Relaxed structures: F-43m GaSb(110) on Pm-3m Ca3BiN(110)

4 cells of GaSb(110) on 3 of Ca3BiN(110), with [1-10] along [1-11]; the film is strained by −2.2% and −2.2% in the plane and +1.5% along its normal. The learned potential PET-MAD placed the film on the substrate, for up to three pairs of terminations. DFT then relaxed up to 6 Å on each side of the interface, with the rest of the substrate held and the rest of the film rigid, and the same atoms of each slab alone.

The interface (21 Bi, 63 Ca, 44 Ga, 21 N and 44 Sb atoms), relaxed in r2SCAN+rVV10:
193
Lattice="4.8769 6.897 0 -9.7538 6.897 0 0 0 61.44" pbc="T T F"
Ca -7.319 5.337 6.862
Ca -2.442 5.337 6.862
Ca 2.435 5.337 6.862
Ca 0.001 3.282 8.181
N -2.442 3.603 8.221
N 2.434 3.603 8.221
Bi -4.879 6.813 8.215
Bi -0.002 6.813 8.215
Ca -4.876 10.179 8.181
Ca 0.001 10.179 8.181
N -2.442 10.5 8.221
Bi -4.879 13.71 8.215
Ca -7.314 8.52 9.744
Ca -2.437 8.52 9.744
Ca 2.44 8.52 9.744
Ca -2.437 5.089 10.053
Ca 2.439 5.089 10.053
Ca -2.437 11.986 10.053
Ca 0.001 0.014 11.635
Ca -4.876 6.911 11.635
Ca 0.001 6.911 11.635
Bi -0.003 3.398 11.651
N -7.317 6.902 11.653
N -2.44 6.902 11.653
N 2.436 6.902 11.653
Bi -4.88 10.295 11.651
Bi -0.003 10.295 11.651
Ca -2.438 1.724 13.343
Ca -7.315 5.173 13.343
Ca -2.438 5.173 13.343
Ca 2.438 5.173 13.343
Ca -7.315 8.621 13.343
Ca -2.439 8.621 13.343
Bi 0 0 15.067
Ca -4.877 3.449 15.067
N -2.439 3.449 15.067
Ca 0 3.449 15.067
N 2.438 3.448 15.067
Bi -4.877 6.897 15.067
Bi 0 6.897 15.067
Ca -4.877 10.345 15.067
N -2.439 10.345 15.067
Ca -2.438 1.724 16.792
Ca -7.315 5.173 16.792
Ca -2.438 5.173 16.792
Ca 2.438 5.173 16.792
Ca -7.315 8.621 16.792
Ca -2.439 8.621 16.792
Ca 0 0 18.516
Bi -4.877 3.449 18.516
Bi 0 3.449 18.516
N -7.315 6.897 18.516
Ca -4.877 6.897 18.516
N -2.439 6.897 18.516
Ca 0 6.897 18.516
N 2.438 6.897 18.516
Bi -4.877 10.345 18.516
Ca -2.438 1.724 20.24
Ca -7.315 5.173 20.24
Ca -2.438 5.173 20.24
Ca 2.438 5.173 20.24
Ca -7.315 8.621 20.24
Ca -2.439 8.621 20.24
Bi 0 0 21.964
Ca -4.877 3.449 21.964
N -2.439 3.449 21.964
Ca 0 3.449 21.964
N 2.438 3.448 21.964
Bi -4.877 6.897 21.964
Bi 0 6.897 21.964
Ca -4.877 10.345 21.964
N -2.439 10.345 21.964
Ca -2.438 1.724 23.689
Ca -7.315 5.173 23.689
Ca -2.438 5.173 23.689
Ca 2.438 5.173 23.689
Ca -7.315 8.621 23.689
Ca -2.439 8.621 23.689
N -2.43 6.891 25.329
Bi -0.001 10.311 25.332
Bi 0.023 3.412 25.392
Ca -9.742 6.899 25.385
N -7.351 6.898 25.381
Ca -4.906 6.925 25.376
Ca 0.021 6.921 25.386
N 2.472 6.886 25.408
Bi -4.892 10.345 25.403
Ca -2.438 5.051 26.92
Ca 2.429 5.074 27.119
Ca -2.428 11.99 27.067
Ca -2.466 8.528 27.244
Ca 2.505 8.525 27.291
Ca -7.346 8.588 27.383
Bi -4.934 6.818 28.574
N -2.459 3.569 28.657
Bi -0.008 6.732 28.669
N -2.375 10.382 28.698
N 2.422 3.599 28.91
Ca 0.057 10.037 28.857
Ca -4.81 10.121 29.145
Bi -4.809 13.733 29.13
Ca -0.096 3.316 29.193
Ca -2.659 5.398 30.05
Ca -6.94 4.955 30.379
Ca 2.413 5.309 30.442
Ga -4.293 3.543 31.991
Ga -9.181 6.795 32.115
Sb 0.839 7.714 32.099
Sb -6.591 7.515 32.193
Sb -4.34 11 32.305
Sb -1.521 3.93 32.353
Ga -1.31 6.515 32.895
Ga -6.607 9.935 32.927
Sb -5.394 4.099 34.421
Sb -0.565 0.681 34.453
Ga -5.577 6.709 34.523
Ga 1.767 6.939 34.484
Sb -3.071 7.591 34.528
Ga -3.022 10.222 34.523
Ga -0.643 3.268 34.706
Sb 1.757 4.285 34.694
Ga -4.362 3.334 36.727
Ga -9.172 6.769 36.719
Sb -6.695 7.613 36.739
Sb -4.215 11.057 36.732
Sb -1.891 4.177 36.802
Ga -1.869 6.791 36.751
Sb 0.606 7.627 36.758
Ga -6.677 10.223 36.787
Sb -0.611 0.722 38.947
Ga -0.64 3.33 38.947
Sb -5.488 4.171 38.947
Sb 1.827 4.171 38.947
Ga -5.517 6.779 38.947
Ga 1.798 6.779 38.947
Sb -3.05 7.619 38.947
Ga -3.078 10.227 38.947
Ga -4.298 3.33 41.14
Sb -1.831 4.171 41.14
Ga -9.175 6.779 41.14
Ga -1.859 6.779 41.14
Sb -6.708 7.619 41.14
Sb 0.608 7.619 41.14
Ga -6.736 10.227 41.14
Sb -4.269 11.068 41.14
Sb -0.611 0.722 43.333
Ga -0.64 3.33 43.334
Sb -5.488 4.171 43.333
Sb 1.827 4.171 43.333
Ga -5.517 6.779 43.334
Ga 1.798 6.779 43.334
Sb -3.05 7.619 43.333
Ga -3.078 10.227 43.334
Ga -4.298 3.33 45.527
Sb -1.831 4.171 45.526
Ga -9.175 6.779 45.527
Ga -1.859 6.779 45.527
Sb -6.708 7.619 45.526
Sb 0.608 7.619 45.526
Ga -6.736 10.227 45.527
Sb -4.269 11.068 45.526
Sb -0.611 0.722 47.72
Ga -0.64 3.33 47.72
Sb -5.488 4.171 47.72
Sb 1.827 4.171 47.72
Ga -5.517 6.779 47.72
Ga 1.798 6.779 47.72
Sb -3.05 7.619 47.72
Ga -3.078 10.227 47.72
Ga -4.283 3.321 49.89
Sb -1.809 4.158 49.934
Ga -9.16 6.77 49.89
Ga -1.845 6.77 49.89
Sb -6.686 7.606 49.934
Sb 0.629 7.606 49.934
Ga -6.722 10.218 49.89
Sb -4.248 11.055 49.934
Sb -0.618 0.727 52.058
Sb -5.495 4.175 52.058
Sb 1.821 4.175 52.058
Sb -3.056 7.624 52.058
Ga -0.664 3.347 52.205
Ga -5.541 6.796 52.205
Ga 1.775 6.796 52.205
Ga -3.102 10.244 52.205
Ga -3.915 3.051 53.793
Ga -8.792 6.499 53.793
Ga -1.476 6.499 53.793
Ga -6.353 9.948 53.793
Sb -1.642 4.031 54.591
Sb -6.519 7.479 54.591
Sb 0.797 7.479 54.591
Sb -4.08 10.928 54.591

The strained slab of F-43m GaSb(110) alone (44 Ga and 44 Sb atoms), relaxed in r2SCAN+rVV10:
88
Lattice="4.8769 6.897 0 -9.7538 6.897 0 0 0 35.84" pbc="T T F"
Sb -1.627 4.028 6.648
Sb -6.504 7.477 6.648
Sb 0.812 7.477 6.649
Sb -4.066 10.925 6.649
Ga -3.905 3.053 7.446
Ga -8.782 6.501 7.446
Ga -1.467 6.501 7.446
Ga -6.344 9.95 7.446
Ga -0.656 3.345 9.043
Ga -5.533 6.793 9.043
Ga 1.782 6.793 9.043
Ga -3.095 10.242 9.043
Sb -0.608 0.724 9.189
Sb -5.485 4.173 9.189
Sb 1.831 4.173 9.189
Sb -3.046 7.621 9.189
Sb -1.8 4.154 11.309
Sb -6.677 7.602 11.309
Sb 0.639 7.602 11.309
Sb -4.238 11.05 11.309
Ga -4.273 3.316 11.369
Ga -9.15 6.764 11.369
Ga -1.834 6.764 11.369
Ga -6.711 10.213 11.369
Sb -0.601 0.719 13.534
Ga -0.63 3.327 13.534
Sb -5.478 4.168 13.534
Sb 1.837 4.168 13.534
Ga -5.507 6.775 13.534
Ga 1.809 6.775 13.534
Sb -3.04 7.616 13.534
Ga -3.068 10.224 13.534
Ga -4.287 3.327 15.727
Sb -1.82 4.168 15.727
Ga -9.164 6.775 15.727
Ga -1.849 6.775 15.727
Sb -6.697 7.616 15.727
Sb 0.618 7.616 15.727
Ga -6.726 10.224 15.727
Sb -4.259 11.064 15.727
Sb -0.601 0.719 17.92
Ga -0.63 3.327 17.92
Sb -5.478 4.168 17.92
Sb 1.837 4.168 17.92
Ga -5.507 6.775 17.92
Ga 1.809 6.775 17.92
Sb -3.04 7.616 17.92
Ga -3.068 10.224 17.92
Ga -4.287 3.327 20.114
Sb -1.82 4.168 20.113
Ga -9.164 6.775 20.114
Ga -1.849 6.775 20.114
Sb -6.697 7.616 20.113
Sb 0.618 7.616 20.113
Ga -6.726 10.224 20.114
Sb -4.259 11.064 20.113
Sb -0.601 0.719 22.307
Ga -0.63 3.327 22.307
Sb -5.478 4.168 22.307
Sb 1.837 4.168 22.307
Ga -5.507 6.775 22.307
Ga 1.809 6.775 22.307
Sb -3.04 7.616 22.307
Ga -3.068 10.224 22.307
Ga -4.273 3.318 24.477
Sb -1.799 4.155 24.521
Ga -9.15 6.766 24.477
Ga -1.835 6.766 24.477
Sb -6.676 7.603 24.521
Sb 0.639 7.603 24.521
Ga -6.712 10.215 24.477
Sb -4.238 11.052 24.521
Sb -0.608 0.723 26.645
Sb -5.485 4.172 26.645
Sb 1.831 4.172 26.645
Sb -3.046 7.62 26.645
Ga -0.654 3.344 26.792
Ga -5.53 6.793 26.792
Ga 1.785 6.793 26.792
Ga -3.092 10.241 26.792
Ga -3.905 3.048 28.38
Ga -8.782 6.496 28.38
Ga -1.466 6.496 28.38
Ga -6.343 9.945 28.38
Sb -1.632 4.028 29.178
Sb -6.508 7.476 29.178
Sb 0.807 7.476 29.178
Sb -4.07 10.925 29.178
